Relaxed structures from a DFT study of the etch step *OH + *OH → *O + H2O(g) (H2O forming from OH and a neighbouring OH; once the site has reacted with 2 HCl) on bare MgO(100)

They can include metastable forms, forms that only their symmetry keeps from distorting, and reference structures, such as a clean host or a free molecule. Many lattices were held, and may come from another functional. Learned potentials proposed many of the starting structures, and made any amorphous part.

A slab (2 Cl, 48 Mg and 47 O atoms), relaxed in r2SCAN+rVV10 with the first 32 atoms held:
97
Lattice="11.8655 0 0 0 11.8655 0 0 0 20" pbc="T T F"
O 1.46 1.48 6
O 4.43 1.48 6
O 7.4 1.48 6
O 10.36 1.48 6
Mg 2.95 2.96 6.04
Mg 5.91 2.96 6.04
Mg 8.88 2.96 6.04
Mg 11.85 2.96 6.04
O 1.46 4.44 6
O 4.43 4.44 6
O 7.4 4.44 6
O 10.36 4.44 6
Mg 2.95 5.93 6.04
Mg 5.91 5.93 6.04
Mg 8.88 5.93 6.04
Mg 11.85 5.93 6.04
O 1.46 7.41 6
O 4.43 7.41 6
O 7.4 7.41 6
O 10.36 7.41 6
Mg 2.95 8.89 6.04
Mg 5.91 8.89 6.04
Mg 8.88 8.89 6.04
Mg 11.85 8.89 6.04
O 1.46 10.37 6
O 4.43 10.37 6
O 7.4 10.37 6
O 10.36 10.37 6
Mg 2.95 11.86 6.04
Mg 5.91 11.86 6.04
Mg 8.88 11.86 6.04
Mg 11.85 11.86 6.04
Mg 1.481 1.453 7.997
O 2.921 0.024 8.125
O 5.923 0.006 8.099
O 11.859 0.033 8.148
Mg 7.391 1.475 8.103
Mg 10.359 1.474 8.129
O 5.902 2.959 8.122
O 8.887 2.964 8.115
Mg 1.466 4.447 8.137
Mg 7.392 4.448 8.115
Mg 4.446 4.458 8.114
Mg 10.347 4.463 8.107
O 2.948 5.913 8.117
O 5.916 5.923 8.11
O 8.878 5.926 8.11
O 11.845 5.917 8.117
Mg 1.48 7.433 8.128
Mg 4.424 7.431 8.134
Mg 7.393 7.413 8.107
Mg 10.363 7.413 8.114
O 2.947 8.887 8.112
O 5.928 8.878 8.095
O 8.88 8.887 8.107
O 11.837 8.891 8.109
Mg 1.496 10.376 8.147
Mg 4.417 10.367 8.117
Mg 7.389 10.365 8.108
Mg 10.351 10.356 8.103
O 8.887 11.86 8.11
Mg 4.413 1.443 8.164
O 0.011 2.931 8.17
O 2.919 2.931 8.176
O 4.531 10.35 10.112
O 7.4 1.476 10.219
O 10.372 1.48 10.224
Mg 5.937 2.954 10.197
Mg 8.848 2.961 10.186
Mg 3.076 3.068 10.241
Mg 11.719 3.09 10.228
O 1.463 4.43 10.231
O 7.397 4.441 10.227
O 4.461 4.468 10.234
O 10.329 4.476 10.232
Mg 5.92 5.941 10.195
Mg 8.87 5.943 10.19
Mg 2.954 5.962 10.195
Mg 11.847 5.965 10.192
O 1.461 7.402 10.233
O 4.44 7.395 10.229
O 7.402 7.407 10.222
O 10.363 7.41 10.222
Mg 5.919 8.889 10.19
Mg 8.87 8.885 10.188
Mg 11.859 8.88 10.192
O 10.32 10.348 10.221
O 1.405 10.41 10.156
O 7.413 10.374 10.213
Mg 11.723 11.725 10.215
Mg 5.937 11.838 10.174
Mg 8.851 11.848 10.182
O 4.415 1.468 10.27
Mg 2.965 8.884 10.413
Mg 3.092 11.598 10.58
Cl 1.427 1.509 11.388
Cl 3.048 10.095 12.671

A slab (2 Cl, 48 Mg and 47 O atoms), relaxed in r2SCAN+rVV10 with the first 32 atoms held:
97
Lattice="11.8655 0 0 0 11.8655 0 0 0 20" pbc="T T F"
O 1.46 1.48 6
O 4.43 1.48 6
O 7.4 1.48 6
O 10.36 1.48 6
Mg 2.95 2.96 6.04
Mg 5.91 2.96 6.04
Mg 8.88 2.96 6.04
Mg 11.85 2.96 6.04
O 1.46 4.44 6
O 4.43 4.44 6
O 7.4 4.44 6
O 10.36 4.44 6
Mg 2.95 5.93 6.04
Mg 5.91 5.93 6.04
Mg 8.88 5.93 6.04
Mg 11.85 5.93 6.04
O 1.46 7.41 6
O 4.43 7.41 6
O 7.4 7.41 6
O 10.36 7.41 6
Mg 2.95 8.89 6.04
Mg 5.91 8.89 6.04
Mg 8.88 8.89 6.04
Mg 11.85 8.89 6.04
O 1.46 10.37 6
O 4.43 10.37 6
O 7.4 10.37 6
O 10.36 10.37 6
Mg 2.95 11.86 6.04
Mg 5.91 11.86 6.04
Mg 8.88 11.86 6.04
Mg 11.85 11.86 6.04
Mg 1.467 1.467 7.991
O 5.915 0 8.103
Mg 4.429 1.464 8.144
Mg 7.393 1.474 8.106
Mg 10.358 1.473 8.131
O 5.905 2.96 8.115
O 8.887 2.961 8.115
Mg 1.466 4.453 8.136
Mg 4.446 4.467 8.112
Mg 7.394 4.451 8.112
Mg 10.346 4.464 8.106
O 2.948 5.909 8.11
O 5.92 5.922 8.103
O 8.878 5.926 8.109
O 11.84 5.912 8.11
Mg 1.483 7.431 8.129
Mg 4.42 7.429 8.135
Mg 7.391 7.414 8.112
Mg 10.364 7.413 8.117
O 2.948 8.896 8.098
O 5.925 8.886 8.101
O 8.878 8.889 8.107
O 11.837 8.897 8.111
Mg 4.431 10.34 8.124
Mg 1.482 10.354 8.147
Mg 7.39 10.363 8.113
Mg 10.35 10.353 8.107
O 8.886 11.859 8.112
O 2.917 0.03 8.161
O 11.863 0.032 8.151
O 0.009 2.93 8.168
O 2.917 2.93 8.166
O 4.413 1.48 10.233
O 7.397 1.476 10.219
O 10.374 1.479 10.227
Mg 5.937 2.962 10.19
Mg 8.848 2.964 10.187
Mg 3.074 3.084 10.232
Mg 11.72 3.09 10.23
O 1.462 4.421 10.226
O 7.397 4.44 10.222
O 4.464 4.468 10.227
O 10.328 4.474 10.229
Mg 5.92 5.944 10.193
Mg 8.87 5.943 10.192
Mg 2.954 5.974 10.204
Mg 11.846 5.964 10.189
O 1.448 7.386 10.191
O 4.452 7.385 10.192
O 7.403 7.407 10.222
O 10.36 7.41 10.22
Mg 0.005 8.871 10.212
Mg 5.905 8.881 10.213
Mg 8.869 8.882 10.192
O 10.321 10.346 10.224
O 1.424 10.427 10.174
O 4.503 10.365 10.163
O 7.405 10.374 10.216
Mg 11.72 11.724 10.224
Mg 5.935 11.841 10.185
Mg 8.849 11.845 10.187
Mg 3.069 11.678 10.29
Mg 2.96 8.853 10.489
Cl 1.455 1.492 11.369
Cl 2.934 9.185 12.816

A slab (2 Cl, 48 Mg and 47 O atoms), relaxed in r2SCAN+rVV10 with the first 32 atoms held:
97
Lattice="11.8655 0 0 0 11.8655 0 0 0 20" pbc="T T F"
O 1.464 1.476 6
O 4.431 1.476 6
O 7.397 1.476 6
O 10.364 1.476 6
Mg 2.948 2.96 6.04
Mg 5.915 2.96 6.04
Mg 8.881 2.96 6.04
Mg 11.847 2.96 6.04
O 1.464 4.442 6
O 4.431 4.442 6
O 7.397 4.442 6
O 10.364 4.442 6
Mg 2.948 5.926 6.04
Mg 5.915 5.926 6.04
Mg 8.881 5.926 6.04
Mg 11.847 5.926 6.04
O 1.464 7.408 6
O 4.431 7.408 6
O 7.397 7.408 6
O 10.364 7.408 6
Mg 2.948 8.892 6.04
Mg 5.915 8.892 6.04
Mg 8.881 8.892 6.04
Mg 11.847 8.892 6.04
O 1.464 10.375 6
O 4.431 10.375 6
O 7.397 10.375 6
O 10.364 10.375 6
Mg 2.948 11.859 6.04
Mg 5.915 11.859 6.04
Mg 8.881 11.859 6.04
Mg 11.847 11.859 6.04
Mg 1.462 1.485 7.99
Mg 4.436 1.477 8.133
Mg 7.402 1.48 8.107
Mg 10.365 1.486 8.142
O 5.907 2.957 8.113
O 8.879 2.951 8.105
Mg 1.446 4.462 8.148
Mg 4.442 4.464 8.11
Mg 7.404 4.452 8.115
Mg 10.363 4.476 8.123
O 2.957 5.919 8.11
O 5.915 5.928 8.106
O 8.867 5.93 8.101
O 11.845 5.919 8.098
Mg 1.443 7.387 8.125
Mg 4.43 7.403 8.117
Mg 7.404 7.406 8.111
Mg 10.373 7.388 8.13
O 2.956 8.906 8.11
O 5.916 8.891 8.108
O 8.873 8.896 8.103
O 11.844 8.908 8.111
Mg 1.462 10.362 8.136
Mg 4.449 10.354 8.108
Mg 7.401 10.365 8.113
Mg 10.347 10.351 8.111
O 5.908 11.856 8.114
O 8.887 11.857 8.115
O 0.013 0.022 8.166
O 2.92 0.022 8.167
O 0.011 2.921 8.164
O 2.932 2.92 8.153
O 4.42 1.472 10.228
O 7.397 1.474 10.221
O 10.381 1.47 10.233
Mg 5.946 2.97 10.188
Mg 8.86 2.975 10.186
Mg 3.074 3.093 10.226
O 1.504 4.39 10.177
O 7.389 4.442 10.217
O 4.473 4.471 10.224
O 10.293 4.451 10.166
Mg 2.923 5.95 10.213
Mg 5.925 5.937 10.192
Mg 8.891 5.936 10.211
O 1.481 7.431 10.186
O 4.434 7.408 10.22
O 7.391 7.41 10.22
O 10.34 7.432 10.188
Mg 11.838 8.84 10.204
Mg 2.947 8.852 10.189
Mg 5.926 8.875 10.192
Mg 8.874 8.873 10.192
O 4.467 10.343 10.23
O 10.329 10.348 10.227
O 1.467 10.396 10.226
O 7.397 10.377 10.222
Mg 3.075 11.727 10.231
Mg 11.72 11.73 10.232
Mg 5.947 11.852 10.187
Mg 8.858 11.855 10.19
Mg 11.726 3.136 10.283
Mg 11.835 5.965 10.486
Cl 1.473 1.459 11.371
Cl 11.863 5.695 12.82
